Relaxed crystal structures

K3Sb (Fm-3m), relaxed in r2SCAN:
{"group": "Fm-3m", "cell": {"a": 8.453}, "sites": [["Sb", "4a", 0, 0, 0], ["K", "4b", 0.5, 0.5, 0.5], ["K", "8c", 0.25, 0.25, 0.25]]}

K3AgO (Pm-3m), relaxed in r2SCAN:
{"group": "Pm-3m", "cell": {"a": 5.293}, "sites": [["Ag", "1a", 0, 0, 0], ["O", "1b", 0.5, 0.5, 0.5], ["K", "3c", 0, 0.5, 0.5]]}

CsK2As (Fm-3m), relaxed in r2SCAN:
{"group": "Fm-3m", "cell": {"a": 8.269}, "sites": [["As", "4a", 0, 0, 0], ["Cs", "4b", 0.5, 0.5, 0.5], ["K", "8c", 0.25, 0.25, 0.25]]}

Cs2RbK3Sb2 (P-4m2), relaxed in r2SCAN:
{"group": "P-4m2", "cell": {"a": 6.157, "c": 8.723}, "sites": [["Rb", "1a", 0, 0, 0], ["K", "1b", 0.5, 0.5, 0], ["K", "1c", 0.5, 0.5, 0.5], ["K", "1d", 0, 0, 0.5], ["Sb", "2g", 0, 0.5, 0.2563], ["Cs", "2g", 0, 0.5, 0.7439]]}
